Relaxed structures: ZnAlAsSe

In ZnAlAsSe, a fraction x of the As atoms was replaced by Sb. Every composition used one cell of 12 atoms with 3 of these sites, and the atoms and the lattice relaxed.

ZnAlAsSe (R3m), relaxed in vdW-DF3-opt2 (Quantum ESPRESSO):
{"group": "R3m", "cell": {"a": 4.024, "c": 19.692}, "sites": [["Al", "3a", 0, 0, 0.4961], ["As", "3a", 0, 0, 0.1233], ["Se", "3a", 0, 0, 0.6207], ["Zn", "3a", 0, 0, 0.9998]]}

ZnAlAsSe (R3m), relaxed in r2SCAN+D3(BJ)-ATM (our DFT code):
{"group": "R3m", "cell": {"a": 3.995, "c": 19.555}, "sites": [["Al", "3a", 0, 0, 0.496], ["As", "3a", 0, 0, 0.1233], ["Se", "3a", 0, 0, 0.6206], ["Zn", "3a", 0, 0, 0.9999]]}

ZnAlAsSe (R3m), relaxed in LDA (CP2K):
{"group": "R3m", "cell": {"a": 3.969, "c": 19.39}, "sites": [["Al", "3a", 0, 0, 0.4961], ["As", "3a", 0, 0, 0.1232], ["Se", "3a", 0, 0, 0.6211], ["Zn", "3a", 0, 0, 0.9995]]}

Zn3Al3SbAs2Se3 (Cm), relaxed in PBEsol (our DFT code):
{"group": "Cm", "cell": {"a": 7.041, "b": 12.2, "c": 6.999, "beta": 109.55}, "sites": [["Al", "2a", 0.0138, 0.5, 0.4948], ["Al", "4b", 0.4898, 0.3238, 0.4934], ["As", "4b", 0.1232, 0.3342, 0.3688], ["Sb", "2a", 0.1218, 0, 0.3671], ["Se", "2a", 0.1211, 0.5, 0.8648], ["Se", "4b", 0.1216, 0.1696, 0.8641], ["Zn", "2a", 0.4941, 0.5, 0.9794], ["Zn", "4b", 0.4998, 0.1664, 0.0002]]}

Zn3Al3SbAs2Se3 (Cm), relaxed in r2SCAN (our DFT code):
{"group": "Cm", "cell": {"a": 7.066, "b": 12.242, "c": 7.027, "beta": 109.53}, "sites": [["Al", "2a", 0.0136, 0.5, 0.4942], ["Al", "4b", 0.4897, 0.3239, 0.493], ["As", "4b", 0.1236, 0.3341, 0.3703], ["Sb", "2a", 0.122, 0, 0.3676], ["Se", "2a", 0.1205, 0.5, 0.8627], ["Se", "4b", 0.1209, 0.1697, 0.8622], ["Zn", "2a", 0.4943, 0.5, 0.9803], ["Zn", "4b", 0.0004, 0.3336, 0.0016]]}

Zn3Al3SbAs2Se3 (Cm), relaxed in PBEsol+D3 (GPAW):
{"group": "Cm", "cell": {"a": 6.989, "b": 12.111, "c": 6.931, "beta": 109.59}, "sites": [["Al", "2a", 0.4866, 0, 0.5051], ["Al", "4b", 0.0101, 0.1761, 0.5068], ["As", "4b", 0.377, 0.1657, 0.6316], ["Sb", "2a", 0.3784, 0.5, 0.6328], ["Se", "2a", 0.3784, 0, 0.134], ["Se", "4b", 0.378, 0.3303, 0.1348], ["Zn", "2a", 0.0053, 0, 0.0211], ["Zn", "4b", 0.0007, 0.3339, 0.0007]]}

Zn3Al3SbAs2Se3 (Cm), relaxed in vdW-DF3-opt2 (Quantum ESPRESSO):
{"group": "Cm", "cell": {"a": 7.084, "b": 12.274, "c": 7.044, "beta": 109.54}, "sites": [["Al", "2a", 0.4869, 0, 0.5056], ["Al", "4b", 0.0101, 0.1759, 0.5071], ["As", "4b", 0.3765, 0.1658, 0.6301], ["Sb", "2a", 0.378, 0.5, 0.6323], ["Se", "2a", 0.3794, 0, 0.1367], ["Se", "4b", 0.3789, 0.3304, 0.1373], ["Zn", "2a", 0.0054, 0, 0.0192], ["Zn", "4b", 0.4998, 0.1664, 0.999]]}

Zn3Al3SbAs2Se3 (Cm), relaxed in r2SCAN+D3(BJ)-ATM (our DFT code):
{"group": "Cm", "cell": {"a": 7.038, "b": 12.194, "c": 7.0, "beta": 109.53}, "sites": [["Al", "2a", 0.4863, 0, 0.5057], ["Al", "4b", 0.0103, 0.1761, 0.507], ["As", "4b", 0.3764, 0.1659, 0.6298], ["Sb", "2a", 0.3781, 0.5, 0.6325], ["Se", "2a", 0.3795, 0, 0.137], ["Se", "4b", 0.3789, 0.3302, 0.1375], ["Zn", "2a", 0.0056, 0, 0.0201], ["Zn", "4b", 0.4997, 0.1663, 0.9985]]}

Zn3Al3SbAs2Se3 (Cm), relaxed in LDA (CP2K):
{"group": "Cm", "cell": {"a": 6.983, "b": 12.099, "c": 6.94, "beta": 109.55}, "sites": [["Al", "2a", 0.487, 0, 0.5054], ["Al", "4b", 0.0099, 0.1759, 0.5069], ["As", "4b", 0.3767, 0.1658, 0.6307], ["Sb", "2a", 0.3781, 0.5, 0.6326], ["Se", "2a", 0.3789, 0, 0.1352], ["Se", "4b", 0.3783, 0.3305, 0.1358], ["Zn", "2a", 0.0059, 0, 0.0207], ["Zn", "4b", 0.0003, 0.3337, 0.0001]]}

Zn3Al3Sb2AsSe3 (Cm), relaxed in PBEsol (our DFT code):
{"group": "Cm", "cell": {"a": 7.158, "b": 12.403, "c": 7.089, "beta": 109.61}, "sites": [["Al", "2a", 0.1505, 0, 0.4982], ["Al", "4b", 0.1743, 0.3429, 0.5], ["As", "2a", 0.2898, 0.5, 0.368], ["Sb", "4b", 0.2887, 0.1677, 0.3668], ["Se", "2a", 0.2884, 0, 0.8647], ["Se", "4b", 0.2884, 0.3362, 0.8655], ["Zn", "2a", 0.167, 0.5, 0.001], ["Zn", "4b", 0.1607, 0.167, 0.9813]]}

Zn3Al3Sb2AsSe3 (Cm), relaxed in r2SCAN (our DFT code):
{"group": "Cm", "cell": {"a": 7.189, "b": 12.457, "c": 7.119, "beta": 109.61}, "sites": [["Al", "2a", 0.1503, 0, 0.4979], ["Al", "4b", 0.1741, 0.3428, 0.4994], ["As", "2a", 0.2904, 0.5, 0.37], ["Sb", "4b", 0.289, 0.1676, 0.3677], ["Se", "2a", 0.2876, 0, 0.8627], ["Se", "4b", 0.2877, 0.3363, 0.8634], ["Zn", "2a", 0.1679, 0.5, 0.0028], ["Zn", "4b", 0.161, 0.1669, 0.9824]]}

Zn3Al3Sb2AsSe3 (Cm), relaxed in vdW-DF3-opt2 (Quantum ESPRESSO):
{"group": "Cm", "cell": {"a": 7.201, "b": 12.477, "c": 7.13, "beta": 109.62}, "sites": [["Al", "2a", 0.1508, 0, 0.4976], ["Al", "4b", 0.1737, 0.3425, 0.4992], ["As", "2a", 0.2902, 0.5, 0.3693], ["Sb", "4b", 0.2889, 0.1676, 0.3676], ["Se", "2a", 0.2879, 0, 0.8632], ["Se", "4b", 0.2879, 0.3362, 0.864], ["Zn", "2a", 0.1674, 0.5, 0.0019], ["Zn", "4b", 0.1612, 0.1669, 0.9827]]}

Zn3Al3Sb2AsSe3 (Cm), relaxed in r2SCAN+D3(BJ)-ATM (our DFT code):
{"group": "Cm", "cell": {"a": 7.159, "b": 12.405, "c": 7.091, "beta": 109.61}, "sites": [["Al", "2a", 0.183, 0, 0.502], ["Al", "4b", 0.1592, 0.3428, 0.5004], ["As", "2a", 0.043, 0.5, 0.6303], ["Sb", "4b", 0.0444, 0.1676, 0.6325], ["Se", "2a", 0.0455, 0, 0.137], ["Se", "4b", 0.0455, 0.3364, 0.1362], ["Zn", "2a", 0.1658, 0.5, 0.9974], ["Zn", "4b", 0.1724, 0.167, 0.018]]}

Zn3Al3Sb2AsSe3 (Cm), relaxed in LDA (CP2K):
{"group": "Cm", "cell": {"a": 7.095, "b": 12.292, "c": 7.028, "beta": 109.62}, "sites": [["Al", "2a", 0.1825, 0, 0.5022], ["Al", "4b", 0.1595, 0.3426, 0.5005], ["As", "2a", 0.0435, 0.5, 0.6316], ["Sb", "4b", 0.0445, 0.1676, 0.6327], ["Se", "2a", 0.0449, 0, 0.1352], ["Se", "4b", 0.0449, 0.3361, 0.1345], ["Zn", "2a", 0.1666, 0.5, 0.9993], ["Zn", "4b", 0.1725, 0.167, 0.0186]]}

ZnAlSbSe (R3m), relaxed in HSE06 (our DFT code):
{"group": "R3m", "cell": {"a": 4.232, "c": 20.431}, "sites": [["Al", "3a", 0, 0, 0.4985], ["Sb", "3a", 0, 0, 0.8772], ["Se", "3a", 0, 0, 0.379], ["Zn", "3a", 0, 0, 0.0054]]}

ZnAlSbSe (R3m), relaxed in vdW-DF3-opt2 (Quantum ESPRESSO):
{"group": "R3m", "cell": {"a": 4.227, "c": 20.39}, "sites": [["Al", "3a", 0, 0, 0.5013], ["Sb", "3a", 0, 0, 0.1223], ["Se", "3a", 0, 0, 0.6215], ["Zn", "3a", 0, 0, 0.9947]]}

ZnAlSbSe (R3m), relaxed in r2SCAN+D3(BJ)-ATM (our DFT code):
{"group": "R3m", "cell": {"a": 4.205, "c": 20.3}, "sites": [["Al", "3a", 0, 0, 0.4984], ["Sb", "3a", 0, 0, 0.8777], ["Se", "3a", 0, 0, 0.3785], ["Zn", "3a", 0, 0, 0.0054]]}

ZnAlSbSe (R3m), relaxed in LDA (CP2K):
{"group": "R3m", "cell": {"a": 4.162, "c": 20.109}, "sites": [["Al", "3a", 0, 0, 0.4985], ["Sb", "3a", 0, 0, 0.8779], ["Se", "3a", 0, 0, 0.378], ["Zn", "3a", 0, 0, 0.0058]]}
